Relaxed structures from a DFT study of Na on Ta's site in Ta2O5 (C2/c)

They can include metastable forms and reference structures, such as a clean host or a free molecule. Learned potentials proposed many of the starting structures, and made any amorphous part.

A periodic cell (NaO120Ta47, charge -3, atomic moments summing to 0.8 μB), relaxed in r2SCAN:
168
Lattice="-12.8228 0 -0.0563 -3.7247 7.3006 -10.7666 -3.7247 -7.3006 -10.7666" pbc="T T T"
O -7.997 0.242 -20.2
O -10.646 -0.353 -19.518
O -13.142 0.264 -19.011
O -15.985 -0.297 -18.73
O -12.095 -2.1 -18.185
O -18.465 0.317 -18.007
Ta -16.715 1.225 -17.665
Ta -10.244 -1.168 -17.632
O -8.473 -0.496 -17.476
O -14.888 1.92 -17.487
Ta -6.682 -1.176 -17.429
Ta -13.131 1.259 -17.448
O -17.662 -2.106 -16.878
O -11.256 0.351 -16.871
O -17.672 2.8 -16.871
O -7.344 -2.709 -16.302
O -13.753 -0.279 -16.338
O -7.351 2.157 -16.302
O -10.266 -2.169 -16.06
O -16.629 0.277 -16.023
O -10.242 2.707 -16.029
O -12.758 -2.789 -15.503
O -12.753 2.085 -15.5
O -6.351 -0.369 -15.427
Ta -17.301 -1.205 -14.96
Ta -10.892 -3.658 -14.929
Ta -10.91 1.203 -14.942
Ta -17.34 3.646 -14.943
O -9.121 -4.365 -14.833
O -15.533 -1.954 -14.85
Ta -13.76 -1.232 -14.768
O -9.13 0.493 -14.83
O -15.556 2.938 -14.835
Ta -7.332 -3.655 -14.735
Ta -7.354 1.199 -14.743
Ta -13.784 3.645 -14.745
O -5.515 -2.776 -14.152
O -11.924 -0.342 -14.204
O -11.89 4.488 -14.197
O -5.508 2.084 -14.141
O -14.425 -4.594 -13.644
O -8.03 -2.158 -13.621
O -14.445 0.268 -13.646
O -8.011 2.699 -13.605
O -14.377 5.12 -13.634
O -17.319 -5.12 -13.392
O -10.894 -2.694 -13.361
O -17.32 -0.277 -13.36
O -10.896 2.134 -13.351
O -17.326 4.613 -13.366
O -7.007 -4.513 -12.786
O -13.396 -2.054 -12.844
O -7.008 0.349 -12.773
O -13.407 2.752 -12.817
O -7.01 5.227 -12.768
Ta -11.592 -6.066 -12.231
O -9.819 -5.347 -12.177
Ta -5.168 -3.63 -12.203
O -16.236 -2.845 -12.194
Ta -11.581 -1.197 -12.237
O -9.799 -0.474 -12.151
Ta -5.168 1.225 -12.207
O -16.212 1.93 -12.156
Ta -11.555 3.645 -12.237
Ta -5.151 6.123 -12.185
Ta -14.472 -3.587 -12.092
Ta -8.036 -1.195 -12.051
Ta -14.431 1.229 -12.074
O -9.783 4.364 -12.15
Ta -8.042 -6.053 -12.042
Ta -8.007 3.677 -12.041
Ta -14.424 6.113 -12.02
O -12.543 5.157 -11.55
O -12.602 -4.52 -11.496
O -6.19 -2.084 -11.463
O -12.594 0.354 -11.501
O -6.184 2.771 -11.463
O -15.226 -5.162 -11.238
O -15.125 4.537 -10.999
O -8.704 -2.678 -10.933
O -15.086 -0.282 -10.948
O -8.694 2.166 -10.922
O -8.709 7.034 -10.945
O -11.531 -7.027 -10.67
O -11.599 -2.146 -10.684
O -11.562 2.683 -10.658
O -5.17 5.102 -10.653
O -5.16 -4.597 -10.645
O -5.174 0.273 -10.629
O -14.136 -2.829 -10.155
O -13.959 6.769 -10.244
O -7.751 -5.191 -10.149
O -7.681 -0.342 -10.098
O -14.087 2.079 -10.125
O -7.679 4.521 -10.097
Ta -12.286 6.079 -9.558
Ta -5.769 -6.158 -9.534
O -10.476 -4.357 -9.472
Ta -12.275 -3.713 -9.541
Ta -5.851 -1.238 -9.523
O -10.473 0.48 -9.453
Ta -12.249 1.198 -9.547
Ta -5.843 3.633 -9.516
O -10.469 5.336 -9.491
Ta -8.698 -3.685 -9.375
O -4.071 -1.925 -9.435
Ta -15.111 -1.25 -9.371
Ta -8.702 1.196 -9.358
O -4.067 2.92 -9.413
Ta -15.112 3.637 -9.397
Ta -8.731 6.077 -9.364
Na -15.117 -6.219 -9.34
O -6.86 -2.776 -8.791
O -13.275 -0.341 -8.824
O -6.86 2.085 -8.779
O -13.258 4.483 -8.81
O -13.12 -5.165 -8.701
O -3.041 -4.444 -8.273
O -9.374 -2.149 -8.26
O -2.966 0.269 -8.225
O -9.376 2.691 -8.24
O -2.93 5.132 -8.227
O -12.237 -2.65 -8.012
O -5.843 -0.268 -7.954
O -12.249 2.146 -7.97
O -5.837 4.601 -7.954
O -5.837 -5.138 -7.928
O -8.38 -4.516 -7.434
O -14.744 -2.054 -7.45
O -8.348 0.346 -7.414
O -14.762 2.766 -7.441
Ta -6.465 -3.665 -6.866
Ta -12.905 -1.206 -6.87
Ta -12.931 3.671 -6.87
O -11.132 -0.484 -6.757
Ta -6.514 1.229 -6.832
O -11.15 4.369 -6.774
Ta -2.95 -3.663 -6.72
O -4.749 -2.894 -6.704
Ta -9.355 -1.223 -6.682
O -4.734 1.935 -6.742
Ta -9.373 3.673 -6.678
Ta -2.957 1.226 -6.647
O -7.532 -2.091 -6.102
O -13.936 0.35 -6.127
O -7.531 2.773 -6.104
O -10.047 -2.709 -5.566
O -10.041 2.164 -5.557
O -3.621 -0.27 -5.534
O -12.913 -2.157 -5.292
O -6.507 0.26 -5.27
O -12.918 2.696 -5.301
O -9.02 -0.351 -4.729
O -2.609 2.084 -4.707
O -2.598 -2.752 -4.633
Ta -7.18 -1.264 -4.158
Ta -13.59 1.197 -4.185
O -11.812 0.498 -4.081
O -5.399 -1.943 -4.042
Ta -3.623 -1.237 -3.957
Ta -10.024 1.184 -3.995
O -1.781 -0.334 -3.37
O -8.201 2.095 -3.431
O -4.296 0.279 -2.852
O -7.2 -0.269 -2.603
O -9.696 0.356 -2.058
O -12.473 -0.496 -1.423
O -2.486 0.349 -0.717

A periodic cell (NaO120Ta47, charge -1, atomic moments summing to 0.8 μB), relaxed in r2SCAN:
168
Lattice="-12.8228 0 -0.0563 -3.7247 7.3006 -10.7666 -3.7247 -7.3006 -10.7666" pbc="T T T"
O -10.558 -0.342 -19.551
O -13.073 0.281 -19.032
O -15.981 -0.293 -18.718
O -12.08 -2.083 -18.191
O -18.431 0.325 -17.972
Ta -10.222 -1.187 -17.609
O -8.445 -0.477 -17.563
Ta -16.665 1.22 -17.61
Ta -13.083 1.28 -17.467
O -14.843 1.928 -17.475
Ta -6.658 -1.17 -17.418
O -17.651 -2.103 -16.854
O -11.241 0.35 -16.879
O -17.66 2.797 -16.86
O -13.764 -0.281 -16.398
O -7.347 -2.692 -16.29
O -7.342 2.148 -16.308
O -10.235 -2.154 -16.038
O -16.592 0.28 -15.971
O -10.232 2.72 -16.031
O -12.745 -2.755 -15.493
O -12.736 2.072 -15.512
O -6.335 -0.369 -15.41
Ta -10.904 -3.657 -14.911
Ta -17.295 -1.204 -14.932
Ta -10.893 1.21 -14.948
Ta -17.334 3.64 -14.933
O -9.13 -4.349 -14.81
O -15.523 -1.954 -14.808
Ta -13.764 -1.181 -14.822
O -9.119 0.487 -14.841
O -15.547 2.936 -14.843
Ta -13.775 3.631 -14.753
Ta -7.341 -3.645 -14.726
Ta -7.345 1.202 -14.741
O -11.924 -0.344 -14.193
O -11.88 4.491 -14.201
O -5.51 -2.781 -14.119
O -5.496 2.072 -14.139
O -14.426 0.283 -13.659
O -14.36 5.102 -13.651
O -8.023 -2.138 -13.613
O -8.005 2.7 -13.609
O -14.466 -4.634 -13.526
O -17.352 -5.136 -13.36
O -10.91 -2.663 -13.356
O -10.883 2.127 -13.354
O -17.311 -0.297 -13.318
O -17.364 4.577 -13.347
O -13.427 -2.038 -12.858
O -7.037 -4.513 -12.774
O -6.993 0.368 -12.763
O -13.395 2.745 -12.823
O -7.029 5.232 -12.773
Ta -11.599 -6.106 -12.217
O -9.848 -5.343 -12.15
Ta -5.183 -3.631 -12.194
Ta -11.496 -1.132 -12.241
Ta -5.151 1.24 -12.197
O -16.194 1.928 -12.152
Ta -11.554 3.638 -12.234
O -9.783 4.363 -12.151
Ta -5.21 6.104 -12.203
Ta -8.066 -6.078 -12.09
Ta -14.313 -3.473 -12.095
O -9.754 -0.438 -12.105
Ta -14.416 1.224 -12.068
O -16.177 -3.076 -12.024
Ta -7.973 -1.185 -12.044
Ta -8.016 3.664 -12.038
Ta -14.428 6.072 -12.029
O -6.162 -2.029 -11.475
O -12.579 0.353 -11.501
O -6.17 2.792 -11.457
O -12.541 5.148 -11.545
O -12.774 -4.603 -11.416
O -15.067 -0.311 -10.962
O -15.118 4.513 -10.997
O -16.288 -6.021 -10.89
O -8.67 -2.676 -10.928
O -8.69 2.168 -10.914
O -8.705 7.038 -10.942
O -11.616 -2.175 -10.742
O -11.557 2.68 -10.653
O -11.536 -7.027 -10.641
O -5.365 -4.472 -10.581
O -5.167 0.306 -10.603
O -5.179 5.166 -10.613
O -13.972 6.757 -10.242
O -7.761 -5.213 -10.082
O -14.135 -2.851 -10.117
O -7.672 -0.33 -10.075
O -14.085 2.073 -10.118
O -7.681 4.524 -10.096
O -4.111 -6.62 -9.809
Ta -6.038 -6.014 -9.517
O -10.466 -4.325 -9.475
Ta -12.268 -3.666 -9.489
Ta -5.839 -1.204 -9.503
Ta -12.248 1.209 -9.529
Ta -5.846 3.641 -9.515
O -10.472 5.332 -9.495
Ta -12.308 6.072 -9.541
O -4.067 -1.907 -9.414
Ta -15.114 -1.227 -9.353
O -10.471 0.484 -9.439
O -4.07 2.934 -9.403
Ta -15.112 3.633 -9.383
Ta -8.752 6.055 -9.37
Na -14.875 -6.147 -9.252
Ta -8.729 -3.59 -9.327
Ta -8.702 1.205 -9.344
O -6.852 -2.752 -8.763
O -13.273 -0.336 -8.812
O -6.861 2.099 -8.763
O -13.253 4.475 -8.793
O -13.054 -5.132 -8.634
O -3.031 -4.448 -8.283
O -9.379 -2.103 -8.24
O -2.963 0.289 -8.225
O -9.376 2.699 -8.22
O -2.911 5.164 -8.237
O -12.197 -2.606 -7.983
O -5.856 -5.135 -7.918
O -5.838 -0.253 -7.925
O -12.245 2.147 -7.948
O -5.842 4.597 -7.941
O -8.358 -4.481 -7.429
O -14.729 -2.053 -7.441
O -8.352 0.364 -7.39
O -14.765 2.779 -7.428
Ta -6.474 -3.582 -6.821
Ta -12.926 -1.178 -6.837
Ta -6.519 1.245 -6.812
Ta -12.925 3.671 -6.848
O -11.148 4.38 -6.756
Ta -2.93 -3.68 -6.723
O -4.735 -2.898 -6.697
O -11.146 -0.444 -6.729
O -4.742 1.957 -6.724
Ta -9.371 3.686 -6.663
Ta -9.39 -1.167 -6.633
Ta -2.971 1.247 -6.64
O -7.526 -2.057 -6.082
O -13.951 0.367 -6.115
O -7.535 2.793 -6.077
O -10.03 -2.699 -5.569
O -3.63 -0.273 -5.552
O -10.044 2.204 -5.507
O -12.92 -2.143 -5.271
O -12.927 2.703 -5.274
O -6.521 0.286 -5.242
O -9.035 -0.326 -4.711
O -2.624 2.093 -4.7
O -2.601 -2.762 -4.635
Ta -13.607 1.206 -4.168
Ta -7.186 -1.251 -4.141
O -11.829 0.507 -4.074
O -5.414 -1.938 -4.048
Ta -3.624 -1.252 -3.986
Ta -10.057 1.211 -3.951
O -1.814 -0.335 -3.385
O -8.221 2.125 -3.38
O -4.339 0.279 -2.885
O -7.207 -0.274 -2.563
O -9.705 0.336 -2.044
O -12.491 -0.6 -1.503
O -2.505 0.374 -0.734

A periodic cell (NaO120Ta47, charge +1, atomic moments summing to 0.9 μB), relaxed in r2SCAN:
168
Lattice="-12.8228 0 -0.0563 -3.7247 7.3006 -10.7666 -3.7247 -7.3006 -10.7666" pbc="T T T"
O -7.96 0.31 -20.184
O -10.625 -0.432 -19.511
O -13.103 0.275 -19.058
O -16.001 -0.276 -18.766
O -12.109 -2.107 -18.201
O -18.478 0.356 -18.039
Ta -16.713 1.259 -17.76
Ta -10.243 -1.215 -17.596
O -14.883 1.943 -17.567
Ta -6.676 -1.167 -17.45
O -8.474 -0.518 -17.492
Ta -13.124 1.277 -17.502
O -17.642 -2.077 -16.883
O -11.252 0.336 -16.895
O -17.694 2.83 -16.894
O -13.778 -0.265 -16.431
O -7.331 2.148 -16.389
O -7.325 -2.703 -16.294
O -10.226 2.728 -16.052
O -10.247 -2.179 -16.022
O -16.588 0.371 -16.043
O -12.756 -2.767 -15.512
O -6.329 -0.355 -15.45
O -12.726 2.068 -15.546
Ta -17.241 -1.085 -15.046
Ta -10.895 1.212 -14.98
Ta -10.932 -3.662 -14.919
O -15.514 -1.922 -14.864
Ta -13.754 -1.172 -14.855
O -9.105 0.507 -14.87
Ta -17.205 3.603 -14.934
O -9.143 -4.374 -14.828
Ta -7.388 -3.674 -14.756
Ta -7.341 1.207 -14.769
O -15.482 2.895 -14.836
Ta -13.699 3.659 -14.776
O -11.906 -0.349 -14.215
O -5.482 2.11 -14.188
O -11.866 4.489 -14.224
O -5.43 -2.769 -14.139
O -14.407 0.294 -13.69
O -7.979 2.719 -13.659
O -14.379 5.112 -13.689
O -14.457 -4.64 -13.555
O -7.966 -2.164 -13.621
O -10.913 -2.677 -13.36
O -17.303 -0.27 -13.379
O -10.878 2.125 -13.379
O -17.305 4.627 -13.4
O -17.298 -5.17 -13.335
O -13.409 -2.02 -12.901
O -6.983 0.366 -12.823
O -13.37 2.759 -12.836
O -7.003 5.261 -12.793
O -6.952 -4.492 -12.748
Ta -5.149 -3.535 -12.414
Ta -11.489 -1.119 -12.271
Ta -11.594 -6.133 -12.249
Ta -14.28 -3.458 -12.152
O -9.735 -0.442 -12.151
Ta -5.136 1.24 -12.228
O -16.184 1.943 -12.191
Ta -11.517 3.633 -12.246
O -9.753 4.365 -12.175
Ta -5.13 6.124 -12.202
O -9.838 -5.316 -12.138
O -16.172 -3.043 -12.109
Ta -7.965 -1.18 -12.057
Ta -14.401 1.248 -12.109
Ta -7.983 3.665 -12.068
Ta -14.42 6.052 -12.053
Ta -8.071 -5.981 -11.953
O -12.525 5.143 -11.575
O -12.769 -4.595 -11.454
O -6.139 -2.098 -11.465
O -12.569 0.356 -11.523
O -6.165 2.785 -11.494
O -8.69 -2.658 -10.961
O -15.066 -0.288 -11.002
O -8.679 2.165 -10.954
O -15.11 4.508 -11.015
O -8.659 7.068 -10.925
O -11.634 -2.173 -10.766
O -11.521 -7.033 -10.665
O -11.535 2.685 -10.658
O -5.171 5.124 -10.661
O -5.163 0.298 -10.648
O -4.933 -4.541 -10.459
O -13.942 6.749 -10.286
O -7.656 -5.119 -10.156
O -14.153 -2.835 -10.165
O -7.655 -0.332 -10.121
O -14.073 2.067 -10.135
O -7.676 4.518 -10.123
O -3.584 -4.225 -9.849
Ta -12.298 6.047 -9.576
Ta -5.848 -6.303 -9.502
O -10.465 -4.335 -9.494
Ta -12.249 -3.654 -9.544
Ta -5.835 -1.187 -9.513
O -10.465 0.475 -9.47
Ta -12.235 1.221 -9.55
Ta -5.84 3.633 -9.525
O -10.475 5.309 -9.528
Na -15.028 -6.29 -9.427
Ta -8.698 -3.611 -9.38
O -4.05 -1.854 -9.431
Ta -15.086 -1.185 -9.398
Ta -8.7 1.21 -9.378
O -4.066 2.916 -9.427
Ta -15.114 3.615 -9.401
Ta -8.754 6.027 -9.366
O -6.84 -2.748 -8.796
O -13.263 -0.349 -8.811
O -6.859 2.09 -8.791
O -13.253 4.473 -8.81
O -13.211 -5.093 -8.724
O -3.475 -4.566 -8.621
O -9.366 -2.107 -8.286
O -9.38 2.685 -8.252
O -2.937 0.287 -8.222
O -2.915 5.135 -8.241
O -12.209 -2.623 -8.018
O -12.241 2.141 -7.959
O -5.9 -5.178 -7.946
O -5.821 -0.244 -7.939
O -5.845 4.573 -7.945
O -8.374 -4.476 -7.453
O -14.773 -2.144 -7.498
O -8.334 0.357 -7.425
O -14.756 2.772 -7.435
Ta -6.485 -3.693 -6.91
Ta -12.868 -1.168 -6.872
Ta -12.932 3.671 -6.868
O -4.692 -2.946 -6.799
Ta -6.51 1.259 -6.836
O -11.155 4.373 -6.783
Ta -9.321 -1.199 -6.683
O -11.12 -0.477 -6.728
O -4.726 1.953 -6.73
Ta -9.388 3.657 -6.682
Ta -2.957 1.241 -6.639
Ta -2.922 -3.462 -6.369
O -7.512 -2.073 -6.114
O -13.93 0.341 -6.118
O -7.54 2.783 -6.094
O -10.015 -2.716 -5.602
O -3.613 -0.263 -5.526
O -10.052 2.18 -5.529
O -12.94 -2.18 -5.32
O -6.505 0.285 -5.27
O -12.922 2.709 -5.279
O -2.658 -2.726 -4.682
O -9.014 -0.338 -4.729
O -2.604 2.094 -4.689
Ta -7.164 -1.249 -4.193
Ta -13.572 1.211 -4.187
O -11.817 0.478 -4.085
O -5.384 -1.914 -4.047
Ta -10.04 1.182 -3.977
Ta -3.68 -1.06 -3.853
O -1.787 -0.322 -3.37
O -8.224 2.107 -3.399
O -4.337 0.397 -2.849
O -7.181 -0.272 -2.598
O -9.687 0.326 -2.06
O -12.454 -0.488 -1.409
O -2.442 0.403 -0.705

A periodic cell (NaO120Ta47, charge +3, atomic moments summing to 0.8 μB), relaxed in r2SCAN:
168
Lattice="-12.8228 0 -0.0563 -3.7247 7.3006 -10.7666 -3.7247 -7.3006 -10.7666" pbc="T T T"
O -7.949 0.354 -20.208
O -10.618 -0.421 -19.514
O -13.095 0.265 -19.072
O -15.981 -0.299 -18.767
O -12.086 -2.098 -18.191
O -18.471 0.358 -18.074
Ta -16.71 1.251 -17.764
Ta -10.228 -1.23 -17.564
O -14.871 1.929 -17.571
O -8.465 -0.498 -17.523
Ta -13.117 1.261 -17.508
Ta -6.668 -1.155 -17.438
O -17.644 -2.08 -16.878
O -11.237 0.333 -16.895
O -17.691 2.822 -16.893
O -13.761 -0.268 -16.432
O -7.332 2.134 -16.394
O -7.343 -2.694 -16.296
O -10.216 2.726 -16.051
O -10.224 -2.174 -15.991
O -16.587 0.363 -16.05
O -12.717 2.063 -15.56
O -12.747 -2.761 -15.498
O -6.324 -0.35 -15.455
Ta -17.238 -1.083 -15.039
Ta -10.875 1.191 -14.974
Ta -10.932 -3.661 -14.898
O -15.513 -1.923 -14.857
O -9.095 0.492 -14.864
O -15.478 2.892 -14.855
Ta -17.204 3.604 -14.929
O -9.15 -4.378 -14.801
Ta -7.396 -3.659 -14.758
Ta -13.756 -1.17 -14.849
Ta -7.333 1.209 -14.766
Ta -13.685 3.615 -14.811
O -11.9 -0.344 -14.205
O -5.479 2.111 -14.182
O -11.894 4.511 -14.219
O -5.443 -2.766 -14.14
O -14.406 0.303 -13.693
O -7.982 2.723 -13.668
O -14.43 5.095 -13.729
O -7.972 -2.155 -13.617
O -14.469 -4.63 -13.539
O -17.302 -0.263 -13.375
O -10.882 2.14 -13.394
O -17.3 4.623 -13.388
O -17.315 -5.173 -13.311
O -10.917 -2.679 -13.34
O -13.411 -2.004 -12.894
O -6.983 0.371 -12.815
O -13.38 2.772 -12.849
O -7.006 5.258 -12.786
O -6.97 -4.494 -12.735
Ta -5.159 -3.522 -12.414
Ta -11.49 -1.11 -12.262
Ta -11.524 3.639 -12.254
Ta -11.623 -6.099 -12.239
Ta -5.132 1.249 -12.223
O -16.182 1.961 -12.188
O -9.759 4.367 -12.169
Ta -14.425 6.025 -12.15
Ta -5.14 6.121 -12.202
O -9.86 -5.342 -12.082
Ta -14.294 -3.431 -12.137
O -16.185 -3.029 -12.098
Ta -7.963 -1.17 -12.057
O -9.738 -0.438 -12.137
Ta -14.403 1.255 -12.112
Ta -7.989 3.655 -12.072
Ta -8.069 -5.991 -11.987
O -12.539 5.152 -11.564
O -6.145 -2.093 -11.457
O -12.574 0.367 -11.513
O -6.16 2.799 -11.49
O -12.783 -4.584 -11.445
O -8.684 -2.668 -10.954
O -15.074 -0.274 -10.998
O -8.675 2.169 -10.947
O -15.079 4.634 -10.925
O -8.66 7.067 -10.917
O -11.641 -2.164 -10.752
O -11.544 2.693 -10.665
O -11.695 -7.048 -10.637
O -5.168 0.304 -10.641
O -5.161 5.161 -10.631
O -4.961 -4.513 -10.435
O -13.949 6.753 -10.258
O -14.163 -2.834 -10.156
O -7.63 -5.14 -10.127
O -7.663 -0.331 -10.106
O -14.083 2.099 -10.142
O -7.66 4.52 -10.118
O -3.631 -4.204 -9.818
Ta -12.237 1.228 -9.55
Na -14.981 -6.189 -9.487
Ta -6.006 -6.208 -9.466
O -10.459 -4.327 -9.476
Ta -12.241 -3.635 -9.531
Ta -5.837 -1.176 -9.507
O -10.47 0.492 -9.454
O -4.065 2.921 -9.45
Ta -5.852 3.641 -9.522
O -10.437 5.261 -9.505
Ta -12.213 5.962 -9.524
Ta -8.709 -3.563 -9.351
O -4.055 -1.849 -9.422
Ta -15.096 -1.171 -9.396
Ta -8.699 1.214 -9.37
Ta -15.131 3.603 -9.353
Ta -8.718 6.025 -9.364
O -6.83 -2.759 -8.784
O -13.273 -0.335 -8.805
O -6.856 2.099 -8.776
O -13.251 4.484 -8.796
O -13.191 -5.09 -8.718
O -3.508 -4.616 -8.602
O -9.359 -2.095 -8.26
O -2.95 0.291 -8.209
O -9.373 2.699 -8.243
O -2.921 5.138 -8.223
O -12.208 -2.614 -8.002
O -12.258 2.161 -7.962
O -5.912 -5.203 -7.933
O -5.834 -0.245 -7.922
O -5.838 4.58 -7.941
O -14.775 -2.143 -7.488
O -8.338 -4.486 -7.446
O -8.346 0.368 -7.409
O -14.766 2.784 -7.438
Ta -12.904 -1.168 -6.866
Ta -6.525 -3.606 -6.844
O -4.698 -2.975 -6.804
Ta -6.51 1.263 -6.825
Ta -12.922 3.665 -6.83
O -11.152 4.379 -6.773
Ta -9.368 -1.148 -6.656
O -11.146 -0.453 -6.732
O -4.731 1.961 -6.717
Ta -9.374 3.666 -6.677
Ta -2.963 1.241 -6.625
Ta -2.916 -3.483 -6.374
O -7.508 -2.06 -6.095
O -13.946 0.35 -6.106
O -7.545 2.789 -6.074
O -10.005 -2.709 -5.607
O -3.627 -0.261 -5.513
O -10.062 2.191 -5.524
O -12.956 -2.174 -5.309
O -12.92 2.708 -5.252
O -6.523 0.297 -5.248
O -2.671 -2.739 -4.683
O -9.034 -0.326 -4.72
O -2.61 2.103 -4.679
Ta -7.179 -1.216 -4.156
Ta -13.591 1.21 -4.164
O -11.833 0.478 -4.069
O -5.407 -1.911 -4.043
Ta -10.071 1.214 -3.969
Ta -3.687 -1.093 -3.861
O -1.806 -0.324 -3.363
O -8.237 2.102 -3.358
O -4.357 0.377 -2.841
O -7.198 -0.259 -2.554
O -9.715 0.321 -2.042
O -12.46 -0.482 -1.386
O -2.434 0.407 -0.684

A periodic cell (NaO50Ta19, charge +4), relaxed in HSE06:
70
Lattice="6.4114 -7.3006 0.0282 -7.7548 -2.4335 5.341 -5.068 -7.3006 -5.3974" pbc="T T T"
Ta -0.942 -13.282 -4.101
Ta -3.61 -10.73 -3.925
O -5.335 -6.736 -3.643
O -1.89 -14.888 -3.311
O -1.756 -10.099 -3.335
O 1.96 -12.217 -2.803
O -4.23 -9.304 -2.808
O -7.188 -9.963 -2.582
O -4.72 -6.205 -2.637
O -0.775 -12.421 -2.508
O -0.997 -7.533 -2.498
O -3.259 -11.733 -2.058
O 3.101 -9.539 -1.989
O -4.917 -14.892 -1.593
Ta -1.362 -10.892 -1.397
Ta -7.896 -8.526 -1.449
Ta -1.218 -5.951 -1.406
O -6.014 -12.677 -1.29
O 0.431 -10.287 -1.258
O -6.111 -7.911 -1.244
Ta 2.231 -6.093 -1.198
O 0.477 -5.312 -1.18
Ta -4.176 -12.983 -1.045
Ta 2.161 -11.03 -1.045
Ta -4.483 -8.862 -0.987
O -8.833 -11.918 -0.735
O -2.493 -9.427 -0.676
O -2.648 -14.294 -0.586
O 3.96 -6.981 -0.594
O -2.421 -4.553 -0.64
O -5.019 -10.385 -0.171
O -4.915 -5.268 -0.184
O 1.403 -2.786 -0.227
O 1.469 -7.541 -0.03
O -7.714 -14.45 0.102
O -1.568 -11.939 0.086
O -7.865 -9.455 0.134
O -1.542 -7.043 0.078
O -1.479 -2.194 0.126
O -10.29 -10.276 0.522
O -4.011 -7.752 0.598
Na -11.099 -8.278 0.655
O -3.969 -2.864 0.657
O -4.064 -12.646 0.813
O 2.503 -5.148 0.75
Ta -8.63 -10.887 1.239
Ta -2.118 -8.524 1.227
Ta -8.449 -6.158 1.311
Ta -1.99 -3.699 1.299
O -6.809 -11.681 1.423
O -0.319 -9.182 1.365
Ta 1.494 -8.655 1.413
O -6.691 -6.809 1.374
Ta -4.927 -6.091 1.505
O -0.245 -4.34 1.471
Ta -5.101 -11.048 1.686
O -3.064 -5.221 2.007
O -3.18 -10.069 2.067
O -9.404 -7.557 2.167
O -5.586 -4.599 2.47
O -5.722 -9.47 2.569
O 0.681 -7.075 2.738
O -2.134 -7.545 2.77
O -8.444 -5.058 2.793
O -4.615 -2.124 3.32
O -4.572 -7.004 3.356
Ta -2.671 -10.925 3.934
Ta -2.717 -6.087 3.975
Ta -5.601 -3.692 4.135
O -0.962 -10.205 4.154

A periodic cell (NaO50Ta19, charge +3, net moment 1 μB), relaxed in HSE06:
70
Lattice="6.4114 -7.3006 0.0282 -7.7548 -2.4335 5.341 -5.068 -7.3006 -5.3974" pbc="T T T"
Ta -1.09 -13.492 -4.076
O -5.552 -6.958 -4.133
Ta -3.55 -10.753 -4.023
Na -3.363 -6.323 -4.042
O -1.711 -10.14 -3.392
O -1.851 -14.996 -3.295
O 1.513 -12.069 -3.251
O -4.228 -9.331 -2.949
O -0.857 -12.501 -2.571
O -7.174 -10.014 -2.589
O -0.814 -7.598 -2.566
O -3.27 -11.737 -2.101
O 3.157 -9.469 -2.03
O -3.282 -6.939 -1.818
O -6.09 -7.811 -1.451
Ta -1.491 -6.124 -1.486
Ta -1.359 -10.895 -1.423
O 0.447 -10.317 -1.403
Ta -7.849 -8.58 -1.444
Ta -4.129 -13.155 -1.303
O -6.011 -12.858 -1.303
Ta -4.298 -8.449 -1.289
Ta 2.084 -6.048 -1.28
O 0.342 -5.426 -1.334
Ta 2.234 -10.79 -0.943
O -8.731 -12.028 -0.74
O -2.419 -9.404 -0.729
O -2.65 -14.36 -0.647
O 4.04 -6.894 -0.641
O -2.435 -4.471 -0.636
O 1.409 -2.815 -0.319
O -4.903 -10.025 -0.194
O -4.909 -5.176 -0.241
O -1.512 -11.948 0.043
O 1.542 -7.505 -0.026
O -7.777 -9.474 0.127
O -1.43 -2.106 0.107
O -1.419 -7.001 0.188
O -7.448 -14.506 0.286
O -10.169 -10.378 0.433
O -4.015 -12.607 0.646
O 2.526 -5.125 0.641
O -3.964 -7.689 0.675
O -3.982 -2.732 0.693
O -6.387 -14.004 0.973
Ta -8.495 -10.977 1.191
Ta -2.127 -8.486 1.18
O -6.773 -6.814 1.229
Ta -1.896 -3.599 1.195
O -6.692 -11.661 1.279
O -0.367 -9.293 1.272
Ta -8.569 -6.122 1.273
Ta -5.045 -6.13 1.338
Ta -4.965 -10.922 1.404
O -0.207 -4.333 1.405
Ta 1.289 -8.466 1.534
O -2.95 -5.22 1.939
O -3.133 -10.089 2.005
O -9.467 -7.522 2.137
O -5.475 -4.64 2.445
O -5.652 -9.502 2.54
O 0.722 -7.054 2.666
O -8.444 -5.044 2.755
O -2.079 -7.706 2.853
O -4.561 -6.993 3.295
O -4.62 -2.122 3.316
Ta -2.73 -6.021 3.615
Ta -2.704 -10.856 3.85
O -0.938 -10.22 4.057
Ta -5.593 -3.689 4.072
